Relaxed point defects in Sr2Hf3O8 (C2/m)

Each is one defect in a periodic cell, named by the atoms that it adds and removes. Nearby atoms may have rearranged, and its site needn't be the most stable one. Unless it was free, the lattice is the bulk crystal's, which may come from another functional.

One interstitial Cu atom (CuHf15O40Sr10, charge +3, atomic moments summing to 1.8 μB), loosely relaxed in r2SCAN:
66
Lattice="-7.8533 -3.2577 5.1049 2.0821 -3.2577 10.1967 -5.9296 9.7732 0.0043" pbc="T T T"
O -1.266 1.665 0.463
O -5.593 3.175 2.085
O -5.607 6.533 2.308
Hf -6.875 4.962 2.544
Hf -6.905 8.068 2.561
O -2.191 3.267 2.818
O -8.173 6.498 2.798
O -2.258 0.082 3.016
Sr -4.146 3.278 4.274
Sr -10.099 6.489 4.31
O -0.482 -1.385 4.514
O -6.373 4.567 4.538
O -6.595 -1.608 4.634
O -6.585 1.592 4.638
Cu -7.852 -0.001 5.104
Hf -1.849 0.031 5.119
Hf -7.832 3.269 5.102
O -3.257 -1.406 5.619
O -9.109 1.606 5.572
O -9.302 4.554 5.641
O -3.269 1.46 5.674
O -3.3 5.101 5.682
Sr -11.534 3.283 5.901
Sr -5.554 6.492 5.889
Sr -5.239 -0.002 5.973
O -7.492 0.004 7.117
O -7.533 -3.243 7.154
O -1.581 0.013 7.165
O -7.514 3.243 7.172
O -7.516 6.477 7.4
Hf -2.874 -1.76 7.62
Hf -8.811 4.94 7.636
Hf -8.813 -1.573 7.69
Hf -8.8 1.577 7.695
Hf -2.896 1.759 7.68
Hf -2.887 4.832 7.667
O -4.188 -3.281 7.761
O -4.182 3.295 7.903
O -4.189 -0.015 8.133
O -10.12 3.188 8.11
O -4.185 6.528 8.131
Sr -6.119 -3.272 9.299
Sr -0.531 0.002 9.325
Sr -6.144 3.28 9.413
O -8.284 -1.803 9.616
O -2.5 -1.461 9.625
O -8.328 1.839 9.641
O -8.398 4.671 9.621
O -2.512 1.406 9.68
Hf -3.92 -0.031 10.179
Hf -9.776 3.257 10.203
Hf -3.867 6.503 10.2
O -5.338 -1.456 10.787
O -5.288 1.385 10.785
O -11.223 4.675 10.767
O -5.326 5.204 10.765
Sr -1.622 -3.279 11.023
Sr -7.503 0.013 11.105
O -9.431 3.326 12.297
O -3.578 -3.269 12.48
O -9.435 0.022 12.642
Hf -4.822 -4.838 12.709
Hf -4.809 -1.686 12.713
O -6.089 -0.016 13.249
O -6.13 -3.264 13.286
O -10.25 1.96 14.767

One interstitial Cu atom (CuHf15O40Sr10, charge -1), loosely relaxed in r2SCAN:
66
Lattice="-7.8533 -3.2577 5.1049 2.0821 -3.2577 10.1967 -5.9296 9.7732 0.0043" pbc="T T T"
O -1.318 1.402 0.472
Cu -3.804 2.492 2.005
O -5.55 3.455 2.119
O -5.58 6.492 2.376
Hf -1.252 1.733 2.505
Hf -6.919 4.966 2.552
Hf -6.867 8.055 2.557
O -8.206 6.524 2.741
O -2.267 -0.147 3.033
O -2.284 3.506 3.043
Sr -10.139 6.503 4.261
O -6.389 -1.913 4.547
O -0.461 -1.415 4.562
O -6.409 1.828 4.553
Sr -4.306 3.298 4.598
O -6.498 4.678 4.572
Hf -7.897 3.22 5.043
Hf -1.924 -0.03 5.072
Hf -13.73 6.478 5.159
O -3.364 -1.426 5.621
O -9.306 4.621 5.634
O -3.368 1.349 5.674
O -9.278 1.814 5.678
O -3.326 5.153 5.686
Sr -5.59 -0.064 5.933
Sr -5.537 6.51 5.907
Sr -11.479 3.201 5.972
O -1.557 -0.02 7.139
O -7.478 3.279 7.142
O -7.52 -3.295 7.191
O -7.619 -0.052 7.377
O -7.523 6.499 7.355
Hf -2.895 -1.746 7.594
Hf -2.861 1.676 7.625
Hf -8.809 4.942 7.616
Hf -8.738 1.573 7.677
Hf -2.847 4.797 7.657
O -4.197 -3.281 7.835
O -4.168 3.235 7.794
O -4.2 -0.009 8.134
O -10.106 3.287 8.137
O -4.183 6.453 8.142
Sr -0.178 -0.033 9.326
Sr -6.167 -3.233 9.361
Sr -6.104 3.257 9.372
O -2.391 -1.437 9.511
O -8.449 -1.833 9.592
O -2.385 1.395 9.613
O -8.344 4.663 9.597
O -8.264 1.894 9.667
Hf -3.773 -0.025 10.187
Hf -9.745 3.268 10.198
O -5.241 1.381 10.731
O -5.221 5.058 10.75
O -5.138 -1.453 10.787
O -11.184 4.668 10.759
Sr -1.519 -3.32 10.99
Sr -7.431 -0.046 10.984
O -9.405 3.215 12.273
O -3.452 -3.46 12.547
O -9.422 -0.032 12.478
Hf -4.567 -1.783 12.74
Hf -4.837 -4.864 12.764
O -6.009 -3.231 12.984
O -6.089 -0.023 13.198
O -10.237 1.789 14.743

One interstitial Cu atom (CuHf15O40Sr10, charge -3), loosely relaxed in r2SCAN:
66
Lattice="-7.8533 -3.2577 5.1049 2.0821 -3.2577 10.1967 -5.9296 9.7732 0.0043" pbc="T T T"
Hf -5.904 9.72 0.009
O -1.369 1.323 0.398
Cu -3.473 3.376 1.878
O -5.686 3.065 2.322
O -5.536 6.649 2.422
Hf -1.156 1.737 2.486
Hf -6.703 4.968 2.542
Hf -6.929 8.061 2.537
O -8.151 6.461 2.736
O -2.306 -0.057 2.998
O -2.102 3.267 3.49
Sr -10.125 6.475 4.228
O -6.386 -1.919 4.529
O -0.51 -1.419 4.536
Sr -4.337 3.252 4.538
O -6.537 1.8 4.609
O -6.428 4.691 4.579
Hf -1.916 0 5.049
Hf -7.903 3.279 5.085
O -3.357 -1.438 5.572
O -3.431 1.304 5.589
O -9.288 1.916 5.59
O -3.343 5.201 5.628
O -9.309 4.701 5.654
Sr -5.627 -0.052 5.898
Sr -5.533 6.558 5.892
Sr -11.505 3.182 5.958
O -1.592 0.004 7.1
O -7.538 -3.26 7.152
O -7.738 0.014 7.199
O -7.55 3.306 7.165
O -7.539 6.546 7.337
Hf -2.957 -1.683 7.581
Hf -9.027 1.558 7.633
Hf -2.938 1.675 7.557
Hf -2.871 4.794 7.585
Hf -8.802 4.992 7.629
O -4.231 3.27 7.709
O -4.224 -3.243 7.822
O -4.18 0.004 8.103
O -4.177 6.48 8.09
O -10.143 3.378 8.154
Sr -6.135 3.217 9.346
Sr -6.162 -3.222 9.353
Sr -0.235 -0.013 9.366
O -2.375 1.494 9.444
O -2.389 -1.475 9.488
O -8.32 -1.908 9.604
O -8.289 1.945 9.619
O -8.321 4.735 9.631
Hf -9.727 3.306 10.181
Hf -3.496 0.027 10.382
O -5.253 5.045 10.722
O -5.17 -1.408 10.77
O -5.081 1.411 10.774
O -11.16 4.715 10.752
Sr -7.423 0.015 10.911
Sr -1.542 -3.144 11.018
O -9.478 -0.014 12.33
O -9.398 3.255 12.258
O -3.541 -3.279 12.585
Hf -4.813 -4.829 12.75
Hf -4.896 -1.737 12.767
O -6.165 -3.352 12.94
O -6.173 -0.007 13.217
O -10.259 1.78 14.665

One interstitial Cu atom (CuHf15O40Sr10, charge -2, atomic moments summing to 0.5 μB), loosely relaxed in r2SCAN:
66
Lattice="-7.8533 -3.2577 5.1049 2.0821 -3.2577 10.1967 -5.9296 9.7732 0.0043" pbc="T T T"
O -1.348 1.339 0.429
Cu -3.421 3.263 1.849
O -5.67 3.247 2.262
O -5.601 6.507 2.353
Hf -1.121 1.717 2.501
Hf -6.892 8.048 2.525
Hf -6.911 4.965 2.559
O -8.222 6.51 2.737
O -2.279 -0.082 2.997
O -2.096 3.25 3.478
Sr -10.157 6.489 4.261
O -6.392 -1.902 4.532
O -0.496 -1.44 4.518
Sr -4.333 3.283 4.535
O -6.479 1.842 4.585
O -6.482 4.716 4.576
Hf -1.916 -0.017 5.05
Hf -7.893 3.27 5.11
O -3.358 -1.43 5.577
O -3.407 1.32 5.592
O -9.263 1.892 5.586
O -3.347 5.205 5.638
O -9.317 4.68 5.656
Sr -5.612 -0.036 5.899
Sr -11.478 3.18 5.948
Sr -5.538 6.551 5.906
O -1.586 0.003 7.107
O -7.521 -3.295 7.154
O -7.705 0.009 7.234
O -7.549 3.294 7.17
O -7.539 6.536 7.344
Hf -2.945 -1.695 7.576
Hf -8.995 1.546 7.643
Hf -2.929 1.685 7.558
Hf -2.867 4.801 7.593
Hf -8.812 4.992 7.631
O -4.224 3.272 7.7
O -4.227 -3.246 7.804
O -4.178 -0.002 8.114
O -4.176 6.501 8.099
O -10.145 3.353 8.154
Sr -6.132 3.228 9.338
Sr -6.142 -3.226 9.362
Sr -0.226 -0.006 9.355
O -2.42 -1.483 9.499
O -2.44 1.513 9.486
O -8.307 -1.931 9.601
O -8.297 1.943 9.627
O -8.337 4.735 9.626
Hf -9.73 3.31 10.19
Hf -3.82 6.465 10.193
Hf -3.569 0.006 10.32
O -5.244 5.05 10.721
O -5.14 -1.408 10.772
O -5.141 1.403 10.756
O -11.163 4.723 10.764
Sr -7.454 -0.007 10.897
Sr -1.524 -3.175 11.017
O -9.407 3.263 12.265
O -9.469 -0.012 12.36
O -3.511 -3.265 12.576
Hf -4.806 -4.809 12.753
Hf -4.82 -1.712 12.767
O -6.115 -3.28 12.956
O -6.173 0.011 13.217
O -10.262 1.779 14.677

One interstitial Cu atom (CuHf30O80Sr20, charge +1), relaxed in r2SCAN:
131
Lattice="-9.9354 -6.5154 -5.0918 -9.9354 6.5154 -5.0918 9.777 -3.2577 -10.2054" pbc="T T T"
O -9.738 -3.239 -18.328
O -6.432 -3.255 -17.625
Sr -2.455 -6.516 -16.17
Sr -8.382 -3.26 -16.1
Sr -2.468 -0.002 -16.111
O -4.716 -5.115 -15.863
O -4.675 -1.411 -15.86
O -4.678 1.407 -15.859
O -10.592 -1.863 -15.845
Hf -6.095 -0.004 -15.305
O -1.58 -8.342 -14.732
O -7.542 -5.108 -14.721
O -1.584 -4.69 -14.73
O -13.44 -1.917 -14.705
O -1.582 -1.862 -14.745
O -7.511 -1.41 -14.735
O -1.578 1.859 -14.748
Sr -3.793 -3.253 -14.493
Sr -9.716 -0.001 -14.484
O -5.786 -6.517 -13.262
Cu -3.995 -6.52 -13.199
O -11.662 -3.261 -13.209
O 0.195 -3.279 -13.234
O -5.745 -0.002 -13.228
O -5.768 -3.261 -12.974
O -11.679 -0.001 -12.962
O 0.18 0 -13.002
O 0.186 -6.516 -12.947
Hf 4.798 -4.812 -12.754
Hf -1.117 -1.54 -12.763
Hf -1.118 1.539 -12.764
Hf -7.052 1.695 -12.752
Hf -1.061 -8.106 -12.744
Hf -1.062 -4.926 -12.744
Hf -7.091 -4.77 -12.731
Hf -7.054 -1.697 -12.748
Hf -12.957 -1.566 -12.735
O -14.298 0 -12.675
O -2.382 -6.517 -12.454
O 3.498 -3.263 -12.541
O -8.367 -3.243 -12.513
O -2.417 -0.001 -12.543
O 3.491 -6.519 -12.281
O -2.416 -3.254 -12.274
O -8.365 0.001 -12.272
O 3.453 -0.001 -12.312
O -2.416 3.253 -12.276
Sr -10.33 -3.25 -10.988
Sr 1.554 -3.259 -11.008
Sr -16.237 0.005 -11.039
Sr -4.377 0 -11.021
O -0.656 -4.654 -10.753
O -0.653 -1.837 -10.776
O -6.594 -1.399 -10.762
O 5.217 -1.403 -10.77
O -6.594 1.404 -10.764
O -0.656 1.835 -10.776
O -6.651 -5.092 -10.735
O -12.547 -1.83 -10.746
O -12.544 1.828 -10.748
Sr -4.585 -6.517 -10.452
Hf 3.751 0.001 -10.296
Hf -2.074 -3.23 -10.202
Hf -8.019 0.003 -10.197
Hf -2.076 3.23 -10.202
O -9.473 -5.112 -9.641
O 2.424 -5.111 -9.646
O -3.504 -4.6 -9.615
O -15.371 -1.837 -9.643
O -3.481 -1.82 -9.631
O -9.434 -1.405 -9.64
O 2.394 -1.409 -9.632
O -9.435 1.41 -9.632
O -3.484 1.819 -9.631
Sr 6.143 -3.265 -9.405
Sr -5.719 -3.204 -9.375
Sr -11.642 0.001 -9.371
Sr 0.188 -0.001 -9.375
Sr -5.725 3.203 -9.366
O -7.679 -6.517 -8.149
O -13.615 -3.258 -8.121
O -1.726 -3.256 -8.118
O -7.666 -0.001 -8.126
O -13.602 3.255 -8.119
O -7.677 -3.26 -7.879
O 4.168 -3.257 -7.89
O -13.607 -0.003 -7.859
O -7.683 3.259 -7.861
O -1.739 0 -7.83
Hf -8.977 -4.802 -7.658
Hf -8.973 -1.714 -7.655
Hf -14.908 -1.532 -7.659
Hf -3.023 -4.95 -7.643
Hf 2.846 -1.749 -7.644
Hf -3.044 -1.543 -7.634
Hf -14.911 1.548 -7.643
Hf -3.045 1.54 -7.635
Hf -8.981 1.712 -7.645
Hf -8.988 4.801 -7.648
O -10.279 -3.257 -7.449
O 1.568 -3.276 -7.428
O -4.347 -0.001 -7.41
O -10.281 3.254 -7.418
O -4.356 -3.256 -7.169
O -10.294 -0.009 -7.172
O 1.572 -0.004 -7.19
O -4.358 3.255 -7.17
Sr -0.393 -3.268 -5.9
Sr -6.32 -0.008 -5.906
O -8.523 -5.1 -5.673
O -8.53 -1.422 -5.663
O -8.531 1.396 -5.659
O -8.525 5.121 -5.669
O -2.593 -1.862 -5.649
O 3.285 -1.432 -5.646
O -2.596 1.86 -5.648
Hf -4.02 -3.26 -5.097
Hf -9.949 -0.011 -5.116
Hf 1.844 -0.006 -5.122
Hf -4.024 3.257 -5.103
O -5.432 -4.677 -4.544
O -5.436 -1.855 -4.538
O 0.46 -1.413 -4.541
O -5.437 1.846 -4.545
Sr -7.638 -3.264 -4.291
Sr -1.732 -0.002 -4.288
Sr -7.643 3.262 -4.32
O -3.678 -0.001 -2.764
Hf -4.977 1.532 -2.565
O -0.363 0.007 -2.081
Hf -0.011 0.009 -0.027

One interstitial Cu atom (CuHf30O80Sr20, atomic moments summing to 0.6 μB), relaxed in r2SCAN:
131
Lattice="-9.9354 -6.5154 -5.0918 -9.9354 6.5154 -5.0918 9.777 -3.2577 -10.2054" pbc="T T T"
O -9.784 -3.242 -18.314
Hf -5.142 -1.72 -17.849
O -6.442 -3.265 -17.626
Sr -2.46 -6.523 -16.167
Sr -8.424 -3.248 -16.127
Sr -2.473 -0.006 -16.112
O -4.675 -5.11 -15.871
O -10.657 -1.854 -15.884
O -4.687 -1.421 -15.857
Hf -0.18 -3.273 -15.304
Hf -6.108 -0.011 -15.306
O -1.504 -8.344 -14.813
O -1.562 1.842 -14.758
O -7.504 -5.103 -14.73
O -1.597 -4.68 -14.703
O -13.449 -1.897 -14.714
O -1.585 -1.855 -14.743
O -7.534 -1.412 -14.742
Sr -3.792 -3.262 -14.468
Sr -9.738 -0.008 -14.523
Cu -3.859 -6.997 -13.385
O -5.725 -6.445 -13.194
O -11.667 -3.265 -13.216
O 0.2 -3.244 -13.228
O -5.76 -0.009 -13.233
O 0.095 -6.534 -12.994
O -5.764 -3.241 -12.962
O -11.675 0.002 -12.978
O 0.189 0.007 -12.987
Hf -1.271 -8.055 -12.779
Hf -7.073 -1.703 -12.751
Hf -12.966 -1.554 -12.75
Hf -1.114 -1.529 -12.756
Hf -1.119 1.551 -12.76
Hf -7.072 1.695 -12.753
Hf -1.078 -4.923 -12.709
Hf -7.063 -4.78 -12.734
O 3.48 -3.271 -12.575
O -14.283 0.009 -12.615
O -8.371 -3.251 -12.521
O -2.423 0.001 -12.548
O 3.471 -6.534 -12.284
O -2.416 -3.213 -12.25
O -8.386 -0.003 -12.271
O 3.471 0.008 -12.29
O -2.449 3.181 -12.268
O -2.428 -6.36 -12.219
Sr -10.326 -3.258 -10.996
Sr 1.564 -3.228 -11.001
Sr -16.231 -0.001 -11.038
Sr -4.382 0.004 -11.034
O 5.238 -5.12 -10.787
O -12.539 -1.833 -10.758
O -0.645 -1.806 -10.759
O -6.605 -1.403 -10.763
O 5.218 -1.443 -10.839
O -6.61 1.401 -10.763
O -0.652 1.835 -10.757
Sr -4.485 -6.478 -10.664
O -6.633 -5.08 -10.726
O -0.606 -4.596 -10.731
O -12.533 1.837 -10.746
Hf -2.059 -3.209 -10.187
Hf -19.847 -0.002 -10.177
Hf -8.026 -0.003 -10.196
Hf 3.834 0 -10.247
Hf -2.081 3.227 -10.207
O 2.413 -5.11 -9.651
O -9.453 -5.114 -9.638
O -3.492 -4.59 -9.608
O -15.37 -1.839 -9.643
O -3.482 -1.808 -9.622
O -9.444 -1.412 -9.636
O 2.457 -1.405 -9.613
O -9.445 1.403 -9.63
O -15.366 1.831 -9.634
O -3.505 1.821 -9.627
Sr 6.15 -3.282 -9.422
Sr -5.712 -3.211 -9.372
Sr -11.647 -0.003 -9.374
Sr 0.225 0.011 -9.365
Sr -5.717 3.222 -9.378
O -7.664 -6.524 -8.143
O -13.616 -3.263 -8.137
O -1.719 -3.236 -8.106
O -7.672 -0.009 -8.125
O -13.611 3.249 -8.118
O -7.677 -3.259 -7.878
O 4.176 -3.3 -7.884
O -13.614 -0.005 -7.868
O -7.684 3.242 -7.873
O -1.736 0.006 -7.835
Hf -14.917 -1.544 -7.657
Hf -3.023 -4.952 -7.644
Hf -8.97 -4.816 -7.65
Hf -8.98 -1.721 -7.649
Hf 2.914 -1.741 -7.634
Hf -3.041 -1.536 -7.626
Hf -3.048 1.544 -7.64
Hf -8.986 1.705 -7.641
Hf -8.979 4.799 -7.647
O -10.274 -3.27 -7.443
O 1.588 -3.245 -7.419
O -4.346 0.001 -7.397
O -10.281 3.253 -7.418
O -4.353 -3.253 -7.167
O -10.301 -0.015 -7.166
O 1.594 -0.004 -7.184
O -4.358 3.262 -7.178
Sr -0.383 -3.26 -5.902
Sr -6.328 -0.017 -5.908
O -8.482 -5.122 -5.678
O -8.54 -1.429 -5.655
O -8.533 1.391 -5.657
O -2.595 1.859 -5.651
O -8.491 5.102 -5.673
O -2.595 -1.857 -5.639
O 3.33 -1.416 -5.642
Hf -4.023 -3.266 -5.096
Hf 1.885 -0.002 -5.116
Hf -4.022 3.264 -5.112
O -5.452 1.858 -4.577
O -5.454 -1.873 -4.548
O 0.486 -1.415 -4.545
Sr -7.677 -3.284 -4.272
Sr -1.714 -0.001 -4.286
Sr -7.645 3.254 -4.308
O -3.696 -0.017 -2.807
Hf -4.994 -1.561 -2.563
Hf -4.992 1.526 -2.594
O -0.339 -0.009 -2.08

One interstitial Cu atom (CuHf30O80Sr20, charge +2, atomic moments summing to 0.9 μB), relaxed in r2SCAN:
131
Lattice="-9.9354 -6.5154 -5.0918 -9.9354 6.5154 -5.0918 9.777 -3.2577 -10.2054" pbc="T T T"
O -9.745 -3.224 -18.324
Hf -5.213 -4.797 -17.878
O -6.43 -3.199 -17.652
Sr -2.759 -6.463 -16.182
Sr -8.376 -3.244 -16.104
Sr -2.446 0.041 -16.062
O -4.79 -5.085 -15.873
O -10.554 -1.794 -15.89
O -4.631 -1.395 -15.829
O -4.653 1.427 -15.824
Hf -12.019 -3.223 -15.29
Hf -0.223 -3.243 -15.294
Hf -6.072 0.003 -15.266
O -1.376 -8.126 -14.859
O -1.659 -4.685 -14.768
O -7.567 -5.112 -14.731
O -1.603 -1.853 -14.743
O -13.427 -1.822 -14.741
O -7.491 -1.406 -14.727
O -1.603 1.965 -14.742
Sr -3.836 -3.26 -14.488
Sr -9.708 0.015 -14.427
O 0.162 -6.461 -13.299
O -5.771 -6.524 -13.247
O 0.148 -3.254 -13.24
O -11.663 -3.237 -13.243
O -5.736 -0.005 -13.197
O -5.758 -3.276 -12.961
O 0.148 0.02 -13.033
O -11.671 0 -12.948
Hf -1.179 -4.917 -12.752
Hf -1.125 1.569 -12.759
Hf -1.114 -8.062 -12.738
Hf -7.068 -4.81 -12.745
Hf -7.045 -1.726 -12.739
Hf -12.984 -1.531 -12.742
Hf -1.14 -1.525 -12.747
Hf -7.045 1.704 -12.719
O 3.504 -3.296 -12.552
O -2.397 -6.518 -12.51
O -8.358 -3.258 -12.533
O -14.271 0.018 -12.52
O -2.431 0.032 -12.548
O -2.446 -3.264 -12.279
O 3.433 -0.014 -12.306
O -2.414 3.353 -12.315
O 3.557 -6.52 -12.249
O -8.366 -0.02 -12.238
Sr -10.32 -3.273 -11.054
Sr -4.396 -6.505 -11.016
Sr 1.544 -3.275 -11.025
Sr -16.193 0.002 -10.993
Sr -4.383 -0.007 -10.996
O -6.611 -5.103 -10.754
O -0.65 -4.689 -10.798
O -12.537 -1.852 -10.754
O -0.67 -1.845 -10.784
O 5.196 -1.407 -10.778
O -12.462 1.854 -10.75
O -0.677 1.883 -10.792
O -6.601 -1.436 -10.741
O -6.61 1.381 -10.718
Hf -2.076 -3.258 -10.185
Hf -19.806 -0.015 -10.187
Hf -8.009 -0.034 -10.191
Hf 3.751 -0.005 -10.22
O -15.398 -1.863 -9.653
O -3.483 1.876 -9.672
O -9.443 -5.084 -9.592
O 2.439 -5.108 -9.619
O -3.482 -4.67 -9.635
O -3.482 -1.855 -9.639
O -9.474 -1.464 -9.592
O 2.377 -1.427 -9.634
O -9.416 1.375 -9.597
O -15.239 1.828 -9.608
Sr -5.697 -3.268 -9.373
Sr 6.096 -3.226 -9.391
Sr -11.653 -0.014 -9.377
Sr 0.192 0.01 -9.396
Sr -5.71 3.265 -9.394
O -7.647 -6.509 -8.111
O -13.65 -3.253 -8.141
O -1.71 -3.255 -8.135
O -7.68 -0.095 -8.075
O -13.526 3.272 -8.083
O -7.697 -3.255 -7.88
O -1.744 0.018 -7.886
O 4.182 -3.26 -7.846
O -13.599 -0.059 -7.83
O -7.662 3.226 -7.841
Hf -8.98 -1.711 -7.652
Hf -3.023 -1.539 -7.65
Hf -3.048 1.554 -7.67
Hf -3.026 -4.963 -7.644
Hf -8.915 -4.856 -7.638
Hf 2.865 -1.718 -7.647
Hf -14.815 1.539 -7.603
Hf -8.968 1.689 -7.631
Hf -8.953 4.783 -7.642
O -4.34 0.002 -7.452
O 1.586 -3.276 -7.412
O -10.242 3.237 -7.357
O -10.283 -0.034 -7.157
O 1.552 -0.003 -7.162
O -4.357 3.263 -7.193
O -10.255 -3.313 -7.091
O -4.322 -3.249 -7.143
Sr -0.35 -3.267 -5.902
Sr -6.254 -0.032 -5.906
O -2.534 -1.831 -5.664
O 3.325 -1.403 -5.658
O -2.597 1.85 -5.678
O -8.435 -5.088 -5.621
O -8.491 1.293 -5.647
O -8.49 5.111 -5.646
O -8.718 -1.648 -5.53
Cu -9.935 -3.259 -5.093
Hf -3.909 -3.252 -5.078
Hf 1.918 0 -5.113
Hf -4.021 3.255 -5.124
O -5.44 1.83 -4.566
O -5.353 -1.85 -4.519
O 0.512 -1.413 -4.513
Sr -1.702 0.017 -4.272
Sr -7.647 3.217 -4.328
Sr -7.335 -3.309 -4.207
O -3.662 0.039 -2.746
Hf -5.029 1.54 -2.577
Hf -4.906 -1.539 -2.515
O -0.306 -0.004 -2.058

One interstitial Na atom (Hf30NaO80Sr20, charge +1), relaxed in r2SCAN:
131
Lattice="-9.9354 -6.5154 -5.0918 -9.9354 6.5154 -5.0918 9.777 -3.2577 -10.2054" pbc="T T T"
O -9.755 -3.247 -18.318
Hf -5.193 -4.798 -17.873
O -6.429 -3.215 -17.632
Sr -2.693 -6.515 -16.204
Sr -8.391 -3.247 -16.101
Sr -2.439 0 -16.068
O -4.728 -5.105 -15.875
O -10.589 -1.843 -15.844
O -4.637 -1.415 -15.83
O -4.637 1.414 -15.83
Hf -0.159 -9.771 -15.296
Hf -6.066 -0.001 -15.271
O -1.548 -8.281 -14.761
O -1.548 -4.75 -14.761
O -7.542 -5.103 -14.731
O -1.588 -1.889 -14.737
O -13.438 -1.845 -14.731
O -7.489 -1.407 -14.73
O -1.589 1.888 -14.737
Sr -3.797 -3.285 -14.478
Sr -9.707 -0.001 -14.454
O -5.757 -6.515 -13.241
O -11.675 -3.258 -13.219
O 0.181 -3.269 -13.227
O -5.73 -0.001 -13.208
O 0.182 -6.516 -13.047
O -5.75 -3.266 -12.966
O -11.677 -0.005 -12.958
O 0.162 0 -13.005
Hf 4.742 -1.718 -12.781
Hf -1.13 -8.07 -12.719
Hf -1.129 -4.961 -12.719
Hf -7.06 -4.802 -12.743
Hf -7.045 -1.718 -12.739
Hf -12.986 -1.54 -12.741
Hf -1.124 -1.55 -12.748
Hf -1.127 1.548 -12.747
Hf -7.04 1.716 -12.74
O -2.412 -6.515 -12.488
O -8.353 -3.253 -12.522
O 3.506 -3.301 -12.541
O -14.281 0.008 -12.514
O -2.424 -0.002 -12.54
O 3.555 -6.516 -12.253
O -2.43 -3.28 -12.273
O -8.355 -0.001 -12.262
O 3.444 0 -12.296
O -2.431 3.28 -12.275
Sr -4.393 -6.513 -11.004
Sr -10.323 -3.257 -11.026
Sr 1.546 -3.27 -11.01
Sr -16.234 0.026 -11.002
Sr -4.382 -0.004 -11.002
O -6.601 -5.104 -10.756
O -0.649 -4.674 -10.753
O -12.542 -1.852 -10.75
O -0.668 -1.849 -10.77
O 5.207 -1.41 -10.784
O -0.673 1.85 -10.769
O -6.592 -1.414 -10.749
O -6.594 1.408 -10.748
O -12.488 1.845 -10.749
Hf -2.081 -3.258 -10.186
Hf -8.006 -0.001 -10.201
Hf 3.78 0 -10.215
Hf -2.089 3.257 -10.188
O -15.394 -1.843 -9.65
O -9.445 -5.1 -9.635
O 2.448 -5.109 -9.638
O -3.494 -4.669 -9.633
O -3.492 -1.851 -9.634
O -9.441 -1.415 -9.636
O 2.394 -1.414 -9.639
O -9.422 1.407 -9.62
O -15.302 1.847 -9.605
O -3.501 1.849 -9.641
Sr -5.701 -3.261 -9.384
Sr 6.139 -3.231 -9.387
Sr -11.639 -0.012 -9.38
Sr 0.2 0.001 -9.383
Sr -5.713 3.261 -9.387
O -7.665 -6.494 -8.116
O -13.65 -3.258 -8.135
O -1.725 -3.259 -8.127
O -7.664 -0.023 -8.114
O -13.539 3.257 -8.093
O -7.683 -3.259 -7.9
O 4.188 -3.249 -7.871
O -1.747 0.006 -7.867
O -13.601 -0.043 -7.849
O -7.671 3.259 -7.849
Hf -8.966 -4.813 -7.669
Hf -8.965 -1.704 -7.67
Hf 2.877 -1.713 -7.652
Hf -3.035 -4.972 -7.646
Hf -3.037 -1.545 -7.645
Hf -14.837 1.54 -7.607
Hf -3.055 1.541 -7.649
Hf -8.968 1.708 -7.641
Hf -8.971 4.807 -7.641
O 1.588 -3.264 -7.43
O -4.348 -0.009 -7.425
O -10.257 3.257 -7.383
O -10.276 -3.258 -7.341
O -10.275 -0.011 -7.162
O 1.565 0 -7.169
O -4.365 3.258 -7.181
O -4.338 -3.259 -7.147
Sr -0.359 -3.259 -5.914
Sr -6.299 -0.027 -5.91
O -2.553 -1.844 -5.658
O 3.333 -1.407 -5.663
O -8.506 1.369 -5.652
O -2.608 1.851 -5.659
O -8.507 5.146 -5.652
O -8.547 -5.024 -5.627
O -8.547 -1.492 -5.627
Na -9.936 -3.259 -5.091
Hf -3.94 -3.258 -5.082
Hf -9.936 -0.003 -5.092
Hf 1.921 0 -5.11
Hf -4.029 3.258 -5.117
O -5.458 1.843 -4.559
O -5.367 -1.848 -4.513
O 0.509 -1.409 -4.527
Sr -1.706 0.012 -4.287
Sr -7.655 3.257 -4.32
Sr -7.402 -3.258 -4.185
O -3.666 0.043 -2.756
Hf -4.901 -1.54 -2.515
O -0.34 0.011 -2.07

One interstitial Zn atom (Hf15O40Sr10Zn, charge +2), loosely relaxed in r2SCAN:
66
Lattice="-7.8533 -3.2577 5.1049 2.0821 -3.2577 10.1967 -5.9296 9.7732 0.0043" pbc="T T T"
Hf -0.031 -0.01 0.019
O -1.35 1.577 0.512
O -5.615 3.204 2.097
O -5.627 6.524 2.329
Hf -6.906 4.963 2.57
Hf -6.92 8.066 2.576
O -2.237 3.263 2.836
O -8.199 6.507 2.819
O -2.28 0.055 3.046
Sr -4.21 3.264 4.301
Sr -10.154 6.507 4.327
O -0.498 -1.389 4.541
O -6.547 -1.69 4.625
O -6.543 1.681 4.629
O -6.416 4.607 4.56
Zn -7.873 0.012 5.121
Hf -1.872 0.027 5.134
Hf -7.864 3.273 5.12
O -9.197 1.69 5.619
O -3.287 -1.409 5.653
O -3.3 1.449 5.69
O -9.312 4.602 5.67
O -3.339 5.101 5.693
Sr -11.529 3.266 5.923
Sr -5.573 6.502 5.921
Sr -5.276 -0.002 5.986
O -7.545 -3.245 7.18
O -7.524 0.007 7.201
O -1.598 0.014 7.19
O -7.537 3.251 7.192
O -7.536 6.489 7.443
Hf -2.896 -1.747 7.652
Hf -8.838 -1.563 7.696
Hf -8.834 1.568 7.702
Hf -2.914 1.755 7.692
Hf -2.912 4.828 7.683
Hf -8.835 4.943 7.665
O -4.207 -3.271 7.806
O -4.212 3.283 7.901
O -4.214 -0.008 8.149
O -10.147 3.215 8.135
O -4.209 6.523 8.15
Sr -6.142 -3.267 9.34
Sr -0.538 -0.002 9.356
Sr -6.169 3.274 9.422
O -8.317 -1.816 9.643
O -2.514 -1.448 9.653
O -2.525 1.41 9.689
O -8.362 1.843 9.661
O -8.407 4.671 9.653
Hf -3.939 -0.024 10.207
Hf -9.801 3.257 10.223
O -5.35 -1.44 10.798
O -5.315 1.392 10.797
O -11.238 4.673 10.788
O -5.327 5.17 10.785
Sr -1.605 -3.26 11.037
Sr -7.522 0.012 11.102
O -9.454 3.3 12.31
O -3.581 -3.262 12.499
O -9.457 0.018 12.635
Hf -4.838 -4.824 12.744
Hf -4.831 -1.691 12.743
O -6.144 -3.26 13.236
O -6.123 -0.011 13.264
O -10.284 1.915 14.78
